Relaxed structures from a DFT study of SiBr2 adsorbed on Si-terminated C54-TiSi2(111)

They can include metastable forms and reference structures, such as a clean host or a free molecule. Learned potentials proposed many of the starting structures, and made any amorphous part.

A slab (Br2Si49Ti24), relaxed in rev-vdW-DF2 with the first 30 atoms held:
75
Lattice="11.8869 0 0 -3.2621 11.4608 0 0 0 22.5" pbc="T T F"
Si 0.07 2.651 6
Si 6.014 2.651 6
Si 2.945 6.471 6
Si 8.889 6.471 6
Si -0.123 10.292 6
Si 5.82 10.292 6
Si 3.042 1.896 6.934
Si 8.986 1.896 6.934
Si -0.026 5.716 6.934
Si 5.917 5.716 6.934
Si 2.849 9.536 6.934
Si 8.792 9.536 6.934
Ti 5.072 0.384 7.256
Ti 11.016 0.384 7.256
Ti 2.004 4.204 7.256
Ti 7.947 4.204 7.256
Ti -1.065 8.024 7.256
Ti 4.879 8.024 7.256
Ti -0.968 3.448 8.19
Ti 4.975 3.448 8.19
Ti 1.907 7.269 8.19
Ti 7.85 7.269 8.19
Ti -1.162 11.089 8.19
Ti 4.782 11.089 8.19
Si 1.062 1.936 8.512
Si 7.005 1.936 8.512
Si 3.937 5.757 8.512
Si 9.88 5.757 8.512
Si 0.868 9.577 8.512
Si 6.812 9.577 8.512
Si 9.921 1.231 9.44
Si 3.998 1.217 9.455
Si 0.927 5.029 9.457
Si 6.867 5.033 9.456
Si -2.137 8.847 9.456
Si 3.795 8.844 9.456
Si 2.92 3.456 9.731
Si 8.861 3.467 9.734
Si -0.142 7.273 9.734
Si 5.788 7.271 9.728
Si 2.732 11.1 9.734
Si 8.651 11.089 9.726
Si -0.057 2.693 10.534
Si 5.889 2.702 10.54
Si 2.819 6.517 10.545
Si 8.769 6.513 10.542
Si -0.21 10.358 10.525
Si 5.698 10.357 10.523
Ti 2 1.184 11.126
Ti 7.932 1.189 11.141
Ti -1.077 5.004 11.134
Ti 4.867 5.006 11.125
Ti 1.798 8.825 11.142
Ti 7.733 8.816 11.105
Ti 4.925 0.463 11.888
Ti 10.87 0.453 11.945
Ti 1.861 4.27 11.893
Ti 7.794 4.275 11.899
Ti -1.194 8.079 11.895
Ti 4.727 8.088 11.899
Si -2.318 10.354 12.23
Si 3.8 2.755 12.278
Si 9.746 2.765 12.252
Si 0.75 6.564 12.264
Si 6.682 6.576 12.25
Si 3.614 10.405 12.262
Si 0.198 2.627 12.896
Si 6.137 2.62 12.9
Si 3.081 6.427 12.909
Si 9.006 6.467 12.906
Si 5.934 10.227 12.868
Si 0.004 10.263 12.893
Si 8.286 11.234 14.238
Br 7.867 9.384 15.503
Br 0.953 0.964 15.702

A slab (Br2Si49Ti24), relaxed in rev-vdW-DF2 with the first 30 atoms held:
75
Lattice="11.8869 0 0 -3.2621 11.4608 0 0 0 22.5" pbc="T T F"
Si 0.07 2.651 6
Si 6.014 2.651 6
Si 2.945 6.471 6
Si 8.889 6.471 6
Si -0.123 10.292 6
Si 5.82 10.292 6
Si 3.042 1.896 6.934
Si 8.986 1.896 6.934
Si -0.026 5.716 6.934
Si 5.917 5.716 6.934
Si 2.849 9.536 6.934
Si 8.792 9.536 6.934
Ti 5.072 0.384 7.256
Ti 11.016 0.384 7.256
Ti 2.004 4.204 7.256
Ti 7.947 4.204 7.256
Ti -1.065 8.024 7.256
Ti 4.879 8.024 7.256
Ti -0.968 3.448 8.19
Ti 4.975 3.448 8.19
Ti 1.907 7.269 8.19
Ti 7.85 7.269 8.19
Ti -1.162 11.089 8.19
Ti 4.782 11.089 8.19
Si 1.062 1.936 8.512
Si 7.005 1.936 8.512
Si 3.937 5.757 8.512
Si 9.88 5.757 8.512
Si 0.868 9.577 8.512
Si 6.812 9.577 8.512
Si 9.922 1.236 9.436
Si 3.996 1.213 9.455
Si 0.925 5.03 9.458
Si 6.865 5.032 9.457
Si -2.137 8.85 9.459
Si 3.794 8.847 9.453
Si 2.919 3.455 9.73
Si 8.864 3.466 9.738
Si -0.143 7.275 9.74
Si 5.789 7.274 9.729
Si 2.73 11.097 9.73
Si 8.66 11.089 9.72
Si -0.051 2.689 10.53
Si 5.886 2.706 10.54
Si 2.815 6.518 10.543
Si 8.772 6.512 10.541
Si -0.221 10.35 10.529
Si 5.709 10.357 10.553
Ti 1.999 1.182 11.127
Ti 7.923 1.189 11.128
Ti -1.08 4.994 11.14
Ti 4.862 5.008 11.125
Ti 1.801 8.826 11.142
Ti 7.736 8.811 11.108
Ti 10.89 0.448 11.912
Ti 4.927 0.455 11.889
Ti 1.865 4.27 11.894
Ti 7.793 4.272 11.896
Ti -1.203 8.087 11.9
Ti 4.722 8.075 11.902
Si -2.342 10.371 12.231
Si 9.725 2.743 12.262
Si 3.806 2.754 12.27
Si 0.741 6.566 12.266
Si 6.681 6.569 12.254
Si 3.625 10.409 12.253
Si 6.144 2.607 12.9
Si 0.174 2.65 12.881
Si 3.075 6.422 12.908
Si 9.007 6.456 12.903
Si 5.935 10.142 12.904
Si -0.022 10.27 12.893
Si 7.655 11.346 14.323
Br 8.443 9.613 15.55
Br 10.007 1.218 15.92

A slab (Br2Si49Ti24), relaxed in rev-vdW-DF2 with the first 30 atoms held:
75
Lattice="11.8869 0 0 -3.2621 11.4608 0 0 0 22.5" pbc="T T F"
Si 0.07 2.651 6
Si 6.014 2.651 6
Si 2.945 6.471 6
Si 8.889 6.471 6
Si -0.123 10.292 6
Si 5.82 10.292 6
Si 3.042 1.896 6.934
Si 8.986 1.896 6.934
Si -0.026 5.716 6.934
Si 5.917 5.716 6.934
Si 2.849 9.536 6.934
Si 8.792 9.536 6.934
Ti 5.072 0.384 7.256
Ti 11.016 0.384 7.256
Ti 2.004 4.204 7.256
Ti 7.947 4.204 7.256
Ti -1.065 8.024 7.256
Ti 4.879 8.024 7.256
Ti -0.968 3.448 8.19
Ti 4.975 3.448 8.19
Ti 1.907 7.269 8.19
Ti 7.85 7.269 8.19
Ti -1.162 11.089 8.19
Ti 4.782 11.089 8.19
Si 1.062 1.936 8.512
Si 7.005 1.936 8.512
Si 3.937 5.757 8.512
Si 9.88 5.757 8.512
Si 0.868 9.577 8.512
Si 6.812 9.577 8.512
Si 0.909 5.057 9.436
Si 4 1.21 9.46
Si 9.931 1.207 9.453
Si 6.871 5.033 9.455
Si 3.8 8.85 9.459
Si -2.147 8.852 9.457
Si 2.91 3.448 9.72
Si 8.867 3.456 9.73
Si -0.148 7.286 9.737
Si 5.793 7.275 9.73
Si 2.732 11.095 9.74
Si 8.664 11.094 9.729
Si 5.916 2.71 10.529
Si 2.823 6.509 10.53
Si 8.762 6.526 10.54
Si -0.24 10.332 10.541
Si 5.69 10.338 10.544
Si -0.04 2.717 10.555
Ti 1.986 1.171 11.109
Ti 7.938 1.186 11.142
Ti -1.089 5.009 11.128
Ti 4.874 5.003 11.128
Ti 1.795 8.814 11.141
Ti 7.737 8.827 11.125
Ti 4.934 0.446 11.901
Ti 10.859 0.434 11.903
Ti 1.878 4.268 11.912
Ti 7.803 4.275 11.889
Ti -1.218 8.092 11.896
Ti 4.74 8.089 11.894
Si 3.796 2.731 12.232
Si 9.764 2.767 12.253
Si 0.714 6.562 12.261
Si 6.682 6.574 12.271
Si -2.33 10.389 12.255
Si 3.616 10.385 12.265
Si 0.188 2.499 12.906
Si 6.117 2.628 12.892
Si 9.019 6.428 12.899
Si 3.049 6.47 12.882
Si 5.95 10.241 12.908
Si -0.004 10.275 12.902
Si 1.91 3.707 14.322
Br 2.683 1.965 15.546
Br 1.013 5.047 15.919

A slab (Br2Si49Ti24), relaxed in rev-vdW-DF2 with the first 30 atoms held:
75
Lattice="11.8869 0 0 -3.2621 11.4608 0 0 0 22.5" pbc="T T F"
Si 0.07 2.651 6
Si 6.014 2.651 6
Si 2.945 6.471 6
Si 8.889 6.471 6
Si -0.123 10.292 6
Si 5.82 10.292 6
Si 3.042 1.896 6.934
Si 8.986 1.896 6.934
Si -0.026 5.716 6.934
Si 5.917 5.716 6.934
Si 2.849 9.536 6.934
Si 8.792 9.536 6.934
Ti 5.072 0.384 7.256
Ti 11.016 0.384 7.256
Ti 2.004 4.204 7.256
Ti 7.947 4.204 7.256
Ti -1.065 8.024 7.256
Ti 4.879 8.024 7.256
Ti -0.968 3.448 8.19
Ti 4.975 3.448 8.19
Ti 1.907 7.269 8.19
Ti 7.85 7.269 8.19
Ti -1.162 11.089 8.19
Ti 4.782 11.089 8.19
Si 1.062 1.936 8.512
Si 7.005 1.936 8.512
Si 3.937 5.757 8.512
Si 9.88 5.757 8.512
Si 0.868 9.577 8.512
Si 6.812 9.577 8.512
Si 3.975 1.218 9.442
Si -2.119 8.841 9.44
Si 9.934 1.212 9.47
Si 0.929 5.022 9.456
Si 6.861 5.026 9.456
Si 3.808 8.858 9.478
Si 2.918 3.459 9.736
Si 8.868 3.458 9.727
Si -0.139 7.262 9.728
Si 5.785 7.278 9.719
Si 2.691 11.108 9.735
Si 8.675 11.074 9.719
Si -0.06 2.672 10.539
Si 5.856 2.702 10.536
Si 2.811 6.521 10.54
Si 8.782 6.495 10.533
Si -0.232 10.347 10.511
Si 5.727 10.368 10.621
Ti 2 1.163 11.141
Ti 7.891 1.214 11.124
Ti -1.064 5.004 11.126
Ti 4.85 5.011 11.129
Ti 1.799 8.82 11.142
Ti 7.771 8.793 11.078
Ti 10.898 0.424 11.867
Ti 1.853 4.259 11.898
Ti 7.832 4.27 11.884
Ti -1.203 8.068 11.879
Ti 4.77 8.084 11.916
Ti 4.906 0.423 11.968
Si 6.711 6.532 12.19
Si 9.76 2.75 12.268
Si 3.813 2.753 12.268
Si 0.758 6.569 12.261
Si -2.368 10.329 12.271
Si 3.769 10.44 12.319
Si 0.218 2.595 12.901
Si 6.145 2.659 12.887
Si 9.035 6.429 12.9
Si 3.081 6.455 12.901
Si -0.059 10.217 12.853
Si 6.358 9.822 13.004
Si 8.799 0.557 13.398
Br 2.447 11.085 14.501
Br 8.887 1.241 15.545

A slab (Br2Si49Ti24), relaxed in rev-vdW-DF2 with the first 30 atoms held:
75
Lattice="11.8869 0 0 -3.2621 11.4608 0 0 0 22.5" pbc="T T F"
Si 0.07 2.651 6
Si 6.014 2.651 6
Si 2.945 6.471 6
Si 8.889 6.471 6
Si -0.123 10.292 6
Si 5.82 10.292 6
Si 3.042 1.896 6.934
Si 8.986 1.896 6.934
Si -0.026 5.716 6.934
Si 5.917 5.716 6.934
Si 2.849 9.536 6.934
Si 8.792 9.536 6.934
Ti 5.072 0.384 7.256
Ti 11.016 0.384 7.256
Ti 2.004 4.204 7.256
Ti 7.947 4.204 7.256
Ti -1.065 8.024 7.256
Ti 4.879 8.024 7.256
Ti -0.968 3.448 8.19
Ti 4.975 3.448 8.19
Ti 1.907 7.269 8.19
Ti 7.85 7.269 8.19
Ti -1.162 11.089 8.19
Ti 4.782 11.089 8.19
Si 1.062 1.936 8.512
Si 7.005 1.936 8.512
Si 3.937 5.757 8.512
Si 9.88 5.757 8.512
Si 0.868 9.577 8.512
Si 6.812 9.577 8.512
Si 3.785 8.877 9.436
Si 3.99 1.212 9.457
Si 9.937 1.209 9.459
Si 0.919 5.026 9.454
Si 6.874 5.03 9.459
Si -2.141 8.853 9.455
Si 2.915 3.454 9.73
Si 8.868 3.454 9.739
Si -0.145 7.276 9.73
Si 5.785 7.269 9.72
Si 2.726 11.106 9.737
Si 8.669 11.095 9.73
Si -0.059 2.698 10.543
Si 5.897 2.691 10.541
Si 8.791 6.529 10.529
Si -0.251 10.346 10.54
Si 5.699 10.33 10.53
Si 2.834 6.537 10.553
Ti 1.987 1.187 11.125
Ti 7.931 1.174 11.14
Ti -1.074 5.006 11.142
Ti 4.861 4.99 11.108
Ti 1.786 8.829 11.128
Ti 7.749 8.823 11.127
Ti 10.878 0.449 11.895
Ti 4.918 0.451 11.896
Ti 1.848 4.255 11.903
Ti 7.808 4.266 11.9
Ti -1.211 8.096 11.889
Ti 4.754 8.089 11.914
Si 6.671 6.551 12.232
Si 3.807 2.748 12.255
Si 9.753 2.745 12.265
Si 0.75 6.588 12.254
Si -2.33 10.394 12.27
Si 3.588 10.383 12.261
Si 0.2 2.602 12.908
Si 6.133 2.634 12.903
Si 3.061 6.321 12.905
Si 8.992 6.447 12.893
Si 0.007 10.247 12.9
Si 5.924 10.291 12.881
Si 4.778 7.524 14.323
Br 5.563 5.789 15.55
Br 3.866 8.858 15.915
